Relaxed structures: Fm-3m Li2O(111) on P-3m1 BaMg2Bi2(0001)

9 cells of Li2O(111) on 4 of BaMg2Bi2(0001), with [01-1] along [11-20]; the film is strained by +0.4% and +0.4% in the plane and +0.0% along its normal. The learned potential PET-MAD placed the film on the substrate, for up to three pairs of terminations. DFT then relaxed up to 6 Å on each side of the interface, with the rest of the substrate held and the rest of the film rigid, and the same atoms of each slab alone.

The interface (12 Ba, 24 Bi, 126 Li, 24 Mg and 63 O atoms), relaxed in r2SCAN+rVV10:
249
Lattice="9.721 0 0 -4.8605 8.4186 0 0 0 56" pbc="T T F"
Mg 2.427 1.406 7.223
Mg 7.288 1.406 7.223
Mg -0.003 5.615 7.223
Mg 4.857 5.615 7.223
Bi -0.001 2.807 7.776
Bi 4.86 2.807 7.776
Bi -2.431 7.017 7.776
Bi 2.43 7.017 7.776
Ba 0.003 0.004 10.076
Ba 4.863 0.004 10.076
Ba -2.428 4.213 10.076
Ba 2.433 4.213 10.076
Bi 2.43 1.403 12.279
Bi 7.291 1.403 12.279
Bi 0 5.612 12.279
Bi 4.861 5.612 12.279
Mg 0 2.806 13.211
Mg 4.86 2.806 13.211
Mg -2.43 7.016 13.211
Mg 2.43 7.016 13.211
Mg 2.43 1.403 15.226
Mg 7.291 1.403 15.226
Mg 0 5.612 15.226
Mg 4.861 5.612 15.226
Bi 0 2.806 16.157
Bi 4.86 2.806 16.157
Bi -2.43 7.016 16.157
Bi 2.43 7.016 16.157
Ba 0 0 18.342
Ba 4.861 0 18.342
Ba -2.43 4.209 18.342
Ba 2.43 4.209 18.342
Bi 2.43 1.403 20.527
Bi 7.291 1.403 20.527
Bi 0 5.612 20.527
Bi 4.861 5.612 20.527
Mg 0 2.806 21.459
Mg 4.86 2.806 21.459
Mg -2.43 7.016 21.459
Mg 2.43 7.016 21.459
Mg 2.43 1.403 23.474
Mg 7.291 1.403 23.474
Mg 0 5.612 23.474
Mg 4.861 5.612 23.474
Bi 0 2.806 24.406
Bi 4.86 2.806 24.406
Bi -2.43 7.016 24.406
Bi 2.43 7.016 24.406
Ba 2.429 4.23 26.563
Ba 0.015 8.409 26.564
Ba 4.841 8.407 26.563
Ba -2.43 4.208 26.654
Bi 2.424 1.404 28.486
Bi 7.282 1.466 28.968
Bi -0.06 5.586 28.968
Bi 4.91 5.582 28.979
Mg 2.425 7.017 29.137
Mg 0.263 2.651 29.881
Mg 4.585 2.651 29.884
Mg -2.437 7.328 29.884
Li 2.423 1.405 31.313
Li 7.282 4.21 31.646
Li 5.958 1.226 31.66
Li 8.607 1.226 31.658
Li 0.809 4.554 31.658
Li 4.037 4.552 31.662
Li -0.515 6.848 31.659
Li 5.362 6.848 31.661
O 0.724 2.384 31.896
O 4.121 2.384 31.899
O -2.437 7.862 31.898
Li 2.423 7.015 31.969
O 7.283 2.315 32.531
O -0.798 5.156 32.531
O 2.422 5.184 32.538
O 5.643 5.156 32.532
O 0.837 7.931 32.537
O 4.009 7.931 32.537
Li 0.782 0.456 32.805
Li 4.062 0.455 32.806
Li 2.42 3.298 32.807
Li -0.811 3.27 32.95
Li 5.657 3.27 32.952
Li -2.437 6.088 32.951
Li 7.284 0.465 33.246
Li 0.805 6.081 33.247
Li 4.04 6.082 33.247
Li 0.801 2.339 34.438
Li 4.044 2.339 34.435
Li 7.283 2.387 34.405
Li -0.86 5.12 34.405
Li 2.423 5.091 34.437
Li 5.706 5.12 34.406
Li -2.438 7.949 34.437
Li 0.756 7.978 34.437
Li 4.09 7.978 34.437
O 0.837 0.488 35.004
O 4.008 0.488 35.003
O 2.422 3.234 35.003
O 7.283 0.474 35.132
O -0.795 3.26 35.073
O 5.64 3.26 35.073
O -2.438 6.107 35.073
O 0.797 6.077 35.132
O 4.048 6.077 35.132
Li 2.423 1.403 35.708
Li 5.68 1.415 35.726
Li 8.886 1.415 35.726
Li 0.783 4.218 35.726
Li 4.062 4.218 35.726
Li 7.283 4.209 35.731
Li -0.819 6.994 35.726
Li 2.423 7.015 35.732
Li 5.665 6.994 35.726
Li 0.802 0.467 37.045
Li 4.043 0.467 37.045
Li 7.283 0.467 37.045
Li -0.818 3.274 37.045
Li 2.423 3.274 37.045
Li 5.663 3.274 37.045
Li -2.438 6.08 37.045
Li 0.802 6.08 37.045
Li 4.043 6.08 37.045
O 2.423 1.403 37.703
O 5.663 1.403 37.703
O 8.903 1.403 37.703
O 0.802 4.209 37.703
O 4.043 4.209 37.703
O 7.283 4.209 37.703
O -0.818 7.015 37.703
O 2.423 7.015 37.703
O 5.663 7.015 37.703
Li 0.802 2.338 38.362
Li 4.043 2.338 38.362
Li 7.283 2.338 38.362
Li -0.818 5.144 38.362
Li 2.423 5.144 38.362
Li 5.663 5.144 38.362
Li -2.438 7.951 38.362
Li 0.802 7.951 38.362
Li 4.043 7.951 38.362
Li 2.423 1.403 39.679
Li 5.663 1.403 39.679
Li 8.903 1.403 39.679
Li 0.802 4.209 39.679
Li 4.043 4.209 39.679
Li 7.283 4.209 39.679
Li -0.818 7.015 39.679
Li 2.423 7.015 39.679
Li 5.663 7.015 39.679
O 0.802 2.338 40.337
O 4.043 2.338 40.337
O 7.283 2.338 40.337
O -0.818 5.144 40.337
O 2.423 5.144 40.337
O 5.663 5.144 40.337
O -2.438 7.951 40.337
O 0.802 7.951 40.337
O 4.043 7.951 40.337
Li 0.802 0.467 40.996
Li 4.043 0.467 40.996
Li 7.283 0.467 40.996
Li -0.818 3.274 40.996
Li 2.423 3.274 40.996
Li 5.663 3.274 40.996
Li -2.438 6.08 40.996
Li 0.802 6.08 40.996
Li 4.043 6.08 40.996
Li 0.802 2.338 42.313
Li 4.043 2.338 42.313
Li 7.283 2.338 42.313
Li -0.818 5.144 42.313
Li 2.423 5.144 42.313
Li 5.663 5.144 42.313
Li -2.438 7.951 42.313
Li 0.802 7.951 42.313
Li 4.043 7.951 42.313
O 0.802 0.467 42.972
O 4.043 0.467 42.972
O 7.283 0.467 42.972
O -0.818 3.274 42.972
O 2.423 3.274 42.972
O 5.663 3.274 42.972
O -2.438 6.08 42.972
O 0.802 6.08 42.972
O 4.043 6.08 42.972
Li 2.423 1.403 43.63
Li 5.663 1.403 43.63
Li 8.903 1.403 43.63
Li 0.802 4.209 43.63
Li 4.043 4.209 43.63
Li 7.283 4.209 43.63
Li -0.818 7.015 43.63
Li 2.423 7.015 43.63
Li 5.663 7.015 43.63
Li 0.804 0.467 44.934
Li 4.045 0.467 44.934
Li 7.285 0.467 44.934
Li -0.816 3.274 44.934
Li 2.425 3.274 44.934
Li 5.665 3.274 44.934
Li -2.436 6.08 44.934
Li 0.804 6.08 44.934
Li 4.045 6.08 44.934
O 2.425 1.407 45.579
O 5.666 1.407 45.579
O 8.906 1.407 45.579
O 0.805 4.213 45.579
O 4.045 4.213 45.579
O 7.286 4.213 45.579
O -0.815 7.019 45.579
O 2.425 7.019 45.579
O 5.666 7.019 45.579
Li 0.805 2.337 46.234
Li 4.045 2.337 46.234
Li 7.285 2.337 46.234
Li -0.816 5.144 46.234
Li 2.425 5.144 46.234
Li 5.665 5.144 46.234
Li -2.436 7.95 46.234
Li 0.805 7.95 46.234
Li 4.045 7.95 46.234
Li 2.425 1.407 47.544
Li 5.665 1.407 47.544
Li 8.905 1.407 47.544
Li 0.804 4.213 47.544
Li 4.045 4.213 47.544
Li 7.285 4.213 47.544
Li -0.816 7.019 47.544
Li 2.425 7.019 47.544
Li 5.665 7.019 47.544
O 0.805 2.34 48.201
O 4.045 2.34 48.201
O 7.285 2.34 48.201
O -0.815 5.146 48.201
O 2.425 5.146 48.201
O 5.665 5.146 48.201
O -2.436 7.952 48.201
O 0.805 7.952 48.201
O 4.045 7.952 48.201
Li 0.805 0.468 48.825
Li 4.046 0.468 48.825
Li 7.286 0.468 48.825
Li -0.815 3.274 48.825
Li 2.425 3.274 48.825
Li 5.666 3.274 48.825
Li -2.435 6.08 48.825
Li 0.805 6.08 48.825
Li 4.046 6.08 48.825

The strained slab of Fm-3m Li2O(111) alone (126 Li and 63 O atoms), relaxed in r2SCAN+rVV10:
189
Lattice="9.721 0 0 -4.8605 8.4186 0 0 0 30.24" pbc="T T F"
Li 2.422 1.403 6.613
Li 5.662 1.403 6.613
Li 8.902 1.403 6.613
Li 0.801 4.209 6.613
Li 4.042 4.209 6.613
Li 7.282 4.209 6.613
Li -0.819 7.015 6.613
Li 2.422 7.015 6.613
Li 5.662 7.015 6.613
O 0.801 2.338 7.234
O 4.042 2.338 7.234
O 7.282 2.338 7.234
O -0.819 5.144 7.234
O 2.421 5.144 7.234
O 5.662 5.144 7.234
O -2.439 7.95 7.234
O 0.801 7.95 7.234
O 4.042 7.95 7.234
Li 0.801 0.467 7.896
Li 4.041 0.467 7.896
Li 7.282 0.467 7.896
Li -0.819 3.273 7.896
Li 2.421 3.273 7.896
Li 5.662 3.273 7.896
Li -2.439 6.079 7.896
Li 0.801 6.079 7.896
Li 4.041 6.079 7.896
Li 0.801 2.338 9.21
Li 4.041 2.338 9.21
Li 7.282 2.338 9.21
Li -0.819 5.144 9.21
Li 2.421 5.144 9.21
Li 5.661 5.144 9.21
Li -2.439 7.951 9.21
Li 0.801 7.951 9.21
Li 4.041 7.951 9.21
O 0.801 0.468 9.864
O 4.041 0.467 9.864
O 7.281 0.467 9.864
O -0.82 3.274 9.864
O 2.421 3.274 9.864
O 5.661 3.274 9.864
O -2.44 6.08 9.864
O 0.801 6.08 9.864
O 4.041 6.08 9.864
Li 2.42 1.403 10.52
Li 5.661 1.403 10.52
Li 8.901 1.403 10.52
Li 0.8 4.209 10.52
Li 4.041 4.209 10.52
Li 7.281 4.209 10.52
Li -0.82 7.015 10.52
Li 2.42 7.015 10.52
Li 5.661 7.015 10.52
Li 0.8 0.468 11.827
Li 4.04 0.468 11.827
Li 7.281 0.468 11.827
Li -0.82 3.274 11.827
Li 2.42 3.274 11.827
Li 5.661 3.274 11.827
Li -2.44 6.08 11.827
Li 0.8 6.08 11.827
Li 4.04 6.08 11.827
O 2.42 1.403 12.485
O 5.661 1.403 12.485
O 8.901 1.403 12.485
O 0.8 4.21 12.485
O 4.04 4.21 12.485
O 7.281 4.21 12.485
O -0.82 7.016 12.485
O 2.42 7.016 12.485
O 5.661 7.016 12.485
Li 0.8 2.339 13.144
Li 4.04 2.339 13.144
Li 7.281 2.339 13.144
Li -0.82 5.145 13.144
Li 2.42 5.145 13.144
Li 5.661 5.145 13.144
Li -2.44 7.951 13.144
Li 0.8 7.951 13.144
Li 4.04 7.951 13.144
Li 2.42 1.403 14.461
Li 5.661 1.403 14.461
Li 8.901 1.403 14.461
Li 0.8 4.21 14.461
Li 4.04 4.21 14.461
Li 7.281 4.21 14.461
Li -0.82 7.016 14.461
Li 2.42 7.016 14.461
Li 5.661 7.016 14.461
O 0.8 2.339 15.12
O 4.04 2.339 15.12
O 7.281 2.339 15.12
O -0.82 5.145 15.12
O 2.42 5.145 15.12
O 5.661 5.145 15.12
O -2.44 7.951 15.12
O 0.8 7.951 15.12
O 4.04 7.951 15.12
Li 0.8 0.468 15.778
Li 4.04 0.468 15.778
Li 7.281 0.468 15.778
Li -0.82 3.274 15.778
Li 2.42 3.274 15.778
Li 5.661 3.274 15.778
Li -2.44 6.08 15.778
Li 0.8 6.08 15.778
Li 4.04 6.08 15.778
Li 0.8 2.339 17.095
Li 4.04 2.339 17.095
Li 7.281 2.339 17.095
Li -0.82 5.145 17.095
Li 2.42 5.145 17.095
Li 5.661 5.145 17.095
Li -2.44 7.951 17.095
Li 0.8 7.951 17.095
Li 4.04 7.951 17.095
O 0.8 0.468 17.754
O 4.04 0.468 17.754
O 7.281 0.468 17.754
O -0.82 3.274 17.754
O 2.42 3.274 17.754
O 5.661 3.274 17.754
O -2.44 6.08 17.754
O 0.8 6.08 17.754
O 4.04 6.08 17.754
Li 2.42 1.403 18.413
Li 5.661 1.403 18.413
Li 8.901 1.403 18.413
Li 0.8 4.21 18.413
Li 4.04 4.21 18.413
Li 7.281 4.21 18.413
Li -0.82 7.016 18.413
Li 2.42 7.016 18.413
Li 5.661 7.016 18.413
Li 0.802 0.468 19.716
Li 4.043 0.468 19.716
Li 7.283 0.468 19.716
Li -0.818 3.274 19.716
Li 2.422 3.274 19.716
Li 5.663 3.274 19.716
Li -2.438 6.08 19.716
Li 0.802 6.08 19.716
Li 4.043 6.08 19.716
O 2.423 1.407 20.361
O 5.663 1.407 20.361
O 8.904 1.407 20.361
O 0.803 4.213 20.361
O 4.043 4.213 20.361
O 7.283 4.213 20.361
O -0.817 7.02 20.361
O 2.423 7.02 20.361
O 5.663 7.02 20.361
Li 0.802 2.338 21.017
Li 4.043 2.338 21.017
Li 7.283 2.338 21.017
Li -0.818 5.144 21.017
Li 2.423 5.144 21.017
Li 5.663 5.144 21.017
Li -2.438 7.95 21.017
Li 0.802 7.95 21.017
Li 4.043 7.95 21.017
Li 2.422 1.407 22.326
Li 5.663 1.407 22.326
Li 8.903 1.407 22.326
Li 0.802 4.213 22.326
Li 4.042 4.213 22.326
Li 7.283 4.213 22.326
Li -0.818 7.019 22.326
Li 2.422 7.019 22.326
Li 5.663 7.019 22.326
O 0.802 2.34 22.983
O 4.043 2.34 22.983
O 7.283 2.34 22.983
O -0.818 5.146 22.983
O 2.423 5.146 22.983
O 5.663 5.146 22.983
O -2.438 7.952 22.983
O 0.802 7.952 22.983
O 4.043 7.952 22.983
Li 0.803 0.468 23.607
Li 4.043 0.468 23.607
Li 7.284 0.468 23.607
Li -0.817 3.275 23.607
Li 2.423 3.275 23.607
Li 5.663 3.275 23.607
Li -2.437 6.081 23.607
Li 0.803 6.081 23.607
Li 4.043 6.081 23.607
